Relaxed structures: F-43m NbRuSb(110) on Cc Cu2SiSe3(010)

3 cells of NbRuSb(110) on 2 of Cu2SiSe3(010), with [1-1-2] along [101]; the film is strained by +3.3% and +1.4% in the plane and −2.2% along its normal. The learned potential PET-MAD placed the film on the substrate, for up to three pairs of terminations. DFT then relaxed up to 6 Å on each side of the interface, with the rest of the substrate held and the rest of the film rigid, and the same atoms of each slab alone.

The interface (32 Cu, 33 Nb, 33 Ru, 33 Sb, 48 Se and 16 Si atoms), relaxed in r2SCAN+rVV10:
195
Lattice="-4.5452 6.3166 0 -8.761 -6.3166 0 0 0 60.48" pbc="T T F"
Se -10.939 -0.908 7.644
Se -4.286 -0.908 7.644
Se -8.693 -3.877 7.802
Se -6.585 2.44 7.802
Si -10.57 -2.92 8.498
Si -8.462 3.396 8.498
Cu -12.743 0.263 8.649
Cu -6.09 0.263 8.649
Cu -10.049 -0.162 9.743
Cu -3.396 -0.162 9.743
Se -9.907 2.298 9.796
Se -3.254 2.298 9.796
Cu -7.656 -3.243 9.889
Cu -5.548 3.074 9.889
Se -7.686 -0.817 10.015
Se -5.579 5.5 10.015
Cu -4.398 -3.156 11.804
Si -6.551 -0.161 11.832
Cu -2.29 3.161 11.804
Si -4.443 6.156 11.832
Se -8.753 -4.074 11.912
Se -11.027 -0.764 11.858
Se -4.374 -0.764 11.858
Se -6.645 2.242 11.912
Si -7.582 -3.311 13.827
Se -7.706 -0.912 13.756
Se -9.957 2.386 13.825
Se -3.304 2.386 13.825
Si -5.474 3.006 13.827
Se -5.598 5.404 13.756
Cu -9.979 -0.002 13.851
Cu -3.326 -0.002 13.851
Se -8.721 -3.958 15.665
Cu -13.252 -0.017 15.7
Cu -6.598 -0.017 15.7
Se -6.614 2.358 15.665
Cu -10.979 -3.175 15.815
Cu -8.871 3.141 15.815
Se -10.994 -0.8 15.85
Se -4.341 -0.8 15.85
Cu -7.707 -3.161 17.663
Se -7.684 -0.773 17.689
Si -9.854 -0.152 17.688
Si -3.201 -0.152 17.688
Cu -5.599 3.156 17.663
Se -5.577 5.544 17.689
Se -9.979 2.246 17.759
Se -3.326 2.246 17.759
Se -11.033 -0.912 19.599
Se -4.38 -0.912 19.599
Se -8.738 -3.931 19.668
Si -10.909 -3.311 19.67
Cu -6.653 -0.002 19.694
Se -6.63 2.386 19.668
Si -8.801 3.006 19.67
Cu -4.545 6.314 19.694
Cu -9.925 -0.017 21.542
Cu -3.272 -0.017 21.542
Se -9.94 2.358 21.508
Se -3.287 2.358 21.508
Cu -7.652 -3.175 21.658
Se -7.667 -0.8 21.693
Cu -5.544 3.141 21.658
Se -5.56 5.517 21.693
Se -11.011 -0.773 23.532
Se -4.358 -0.773 23.532
Si -13.181 -0.152 23.531
Si -6.528 -0.152 23.531
Cu -8.925 3.156 23.506
Cu -2.272 3.156 23.506
Se -8.76 -4.071 23.601
Se -6.652 2.246 23.601
Se -7.726 -0.911 25.433
Se -9.96 2.281 25.405
Se -5.635 5.39 25.429
Si -7.54 -3.3 25.473
Se -3.274 2.366 25.55
Si -5.447 2.988 25.537
Cu -10.023 -0.094 25.581
Cu -3.33 -0.034 25.573
Cu -4.143 -2.958 27.016
Se -8.695 -3.845 27.319
Cu -6.66 -0.035 27.404
Cu -0.152 0.109 27.383
Se -6.565 2.377 27.419
Cu -10.966 -3.057 27.481
Se -11.237 -0.725 27.503
Se -4.406 -0.717 27.582
Se -9.84 2.424 29.144
Si -10.112 0.144 29.278
Cu -7.735 -3.058 29.441
Se -7.956 -0.606 29.359
Se -1.303 -0.448 29.422
Cu -6.437 3.431 29.64
Si -3.554 -1.206 29.681
Se -10.559 -3.462 29.873
Ru -10.749 1.3 31.343
Nb -9.88 -1.451 31.422
Sb -5.551 1.828 31.437
Nb -8.47 3.06 31.409
Nb -2.593 0.856 31.474
Ru -4.708 -0.774 31.643
Sb -12.776 -0.33 31.615
Ru -3.392 3.444 31.704
Sb -6.814 -2.409 31.76
Sb -9.277 0.822 33.513
Nb -7.716 -4.465 33.614
Ru -8.53 -1.788 33.622
Nb -6.322 -0.164 33.638
Ru -1.117 0.328 33.572
Ru -7.107 2.397 33.601
Nb -4.905 3.951 33.626
Sb -10.645 -3.418 33.712
Sb -3.241 -1.307 33.693
Sb -6.983 -2.348 35.747
Nb -9.993 -1.25 35.742
Ru -10.783 1.356 35.706
Nb -8.592 2.927 35.726
Ru -4.836 -0.725 35.759
Sb -12.942 -0.258 35.75
Nb -2.64 0.833 35.765
Sb -5.589 1.87 35.757
Ru -3.432 3.46 35.781
Nb -7.724 -4.431 37.869
Sb -10.669 -3.401 37.868
Ru -8.515 -1.79 37.868
Sb -3.314 -1.295 37.868
Nb -6.319 -0.22 37.869
Ru -1.16 0.315 37.868
Sb -9.264 0.811 37.868
Ru -7.11 2.421 37.868
Nb -4.914 3.992 37.869
Sb -6.991 -2.348 39.995
Nb -9.997 -1.272 39.995
Ru -4.838 -0.737 39.995
Sb -12.942 -0.242 39.995
Nb -2.641 0.833 39.995
Ru -10.788 1.368 39.995
Sb -5.586 1.863 39.995
Nb -8.592 2.939 39.995
Ru -3.432 3.474 39.995
Nb -7.724 -4.431 42.121
Sb -10.669 -3.401 42.121
Ru -8.515 -1.79 42.121
Sb -3.314 -1.295 42.121
Nb -6.319 -0.22 42.121
Ru -1.16 0.315 42.121
Sb -9.264 0.811 42.121
Ru -7.11 2.421 42.121
Nb -4.914 3.992 42.121
Sb -6.991 -2.348 44.247
Nb -9.997 -1.272 44.248
Ru -4.838 -0.737 44.247
Sb -12.942 -0.242 44.247
Nb -2.641 0.833 44.248
Ru -10.788 1.368 44.247
Sb -5.586 1.863 44.247
Nb -8.592 2.939 44.248
Ru -3.432 3.474 44.247
Nb -7.724 -4.431 46.374
Sb -10.669 -3.401 46.374
Ru -8.515 -1.79 46.374
Sb -3.314 -1.295 46.374
Nb -6.319 -0.22 46.374
Ru -1.16 0.315 46.374
Sb -9.264 0.811 46.374
Ru -7.11 2.421 46.374
Nb -4.914 3.992 46.374
Sb -7.001 -2.344 48.518
Nb -10.015 -1.267 48.469
Ru -4.841 -0.732 48.468
Sb -12.951 -0.238 48.518
Nb -2.66 0.838 48.469
Ru -10.792 1.374 48.468
Sb -5.596 1.867 48.518
Nb -8.61 2.944 48.469
Ru -3.436 3.479 48.468
Sb -10.652 -3.408 50.556
Ru -8.571 -1.77 50.635
Sb -3.296 -1.303 50.556
Ru -1.215 0.335 50.635
Sb -9.246 0.803 50.556
Ru -7.166 2.441 50.635
Nb -7.705 -4.435 50.691
Nb -6.3 -0.224 50.691
Nb -4.895 3.987 50.691
Nb -10.071 -1.249 52.592
Ru -4.821 -0.747 52.56
Nb -2.716 0.857 52.592
Ru -10.772 1.359 52.56
Nb -8.666 2.962 52.592
Ru -3.416 3.464 52.56
Sb -7.073 -2.321 52.874
Sb -13.024 -0.216 52.874
Sb -5.668 1.89 52.874

The strained slab of F-43m NbRuSb(110) alone (33 Nb, 33 Ru and 33 Sb atoms), relaxed in r2SCAN+rVV10:
99
Lattice="-4.5452 6.3166 0 -8.761 -6.3166 0 0 0 34.56" pbc="T T F"
Sb -7.148 -2.306 6.481
Sb -13.098 -0.201 6.481
Sb -5.742 1.905 6.481
Nb -10.047 -1.263 6.807
Ru -4.815 -0.758 6.83
Nb -2.691 0.842 6.807
Ru -10.766 1.347 6.83
Nb -8.641 2.948 6.807
Ru -3.41 3.453 6.83
Nb -7.686 -4.447 8.702
Nb -6.281 -0.235 8.702
Nb -4.876 3.976 8.702
Sb -10.645 -3.415 8.846
Ru -8.57 -1.78 8.753
Sb -3.289 -1.31 8.846
Ru -1.214 0.325 8.753
Sb -9.24 0.796 8.846
Ru -7.164 2.431 8.753
Sb -7.008 -2.349 10.882
Nb -10.021 -1.265 10.93
Ru -4.844 -0.742 10.926
Sb -12.958 -0.243 10.882
Nb -2.665 0.841 10.93
Ru -10.794 1.363 10.926
Sb -5.602 1.862 10.882
Nb -8.615 2.946 10.93
Ru -3.438 3.469 10.926
Nb -7.73 -4.432 13.029
Sb -10.675 -3.402 13.029
Ru -8.521 -1.792 13.029
Sb -3.319 -1.297 13.029
Nb -6.325 -0.221 13.029
Ru -1.165 0.314 13.029
Sb -9.27 0.809 13.029
Ru -7.116 2.419 13.029
Nb -4.92 3.99 13.029
Sb -6.997 -2.35 15.155
Nb -10.003 -1.274 15.155
Ru -4.843 -0.739 15.155
Sb -12.948 -0.244 15.155
Nb -2.647 0.832 15.155
Ru -10.794 1.366 15.155
Sb -5.592 1.862 15.155
Nb -8.598 2.937 15.155
Ru -3.438 3.472 15.155
Nb -7.73 -4.432 17.281
Sb -10.675 -3.402 17.281
Ru -8.521 -1.792 17.281
Sb -3.319 -1.297 17.281
Nb -6.325 -0.221 17.281
Ru -1.165 0.314 17.281
Sb -9.27 0.809 17.281
Ru -7.116 2.419 17.281
Nb -4.92 3.99 17.281
Sb -6.997 -2.35 19.407
Nb -10.003 -1.274 19.408
Ru -4.843 -0.739 19.407
Sb -12.948 -0.244 19.407
Nb -2.647 0.832 19.408
Ru -10.794 1.366 19.407
Sb -5.592 1.862 19.407
Nb -8.598 2.937 19.408
Ru -3.438 3.472 19.407
Nb -7.73 -4.432 21.534
Sb -10.675 -3.402 21.534
Ru -8.521 -1.792 21.534
Sb -3.319 -1.297 21.534
Nb -6.325 -0.221 21.534
Ru -1.165 0.314 21.534
Sb -9.27 0.809 21.534
Ru -7.116 2.419 21.534
Nb -4.92 3.99 21.534
Nb -10.021 -1.269 23.629
Ru -4.847 -0.734 23.628
Nb -2.666 0.837 23.629
Ru -10.798 1.372 23.628
Nb -8.616 2.942 23.629
Ru -3.442 3.477 23.628
Sb -7.007 -2.345 23.678
Sb -12.957 -0.24 23.678
Sb -5.601 1.866 23.678
Sb -10.658 -3.41 25.717
Sb -3.302 -1.305 25.717
Sb -9.252 0.801 25.717
Ru -8.577 -1.772 25.795
Ru -1.221 0.333 25.795
Ru -7.172 2.439 25.795
Nb -7.711 -4.437 25.851
Nb -6.306 -0.226 25.851
Nb -4.901 3.985 25.851
Ru -4.827 -0.748 27.72
Ru -10.777 1.357 27.72
Ru -3.422 3.463 27.72
Nb -10.077 -1.251 27.752
Nb -2.721 0.855 27.752
Nb -8.672 2.961 27.752
Sb -7.079 -2.323 28.034
Sb -13.03 -0.217 28.034
Sb -5.674 1.888 28.034
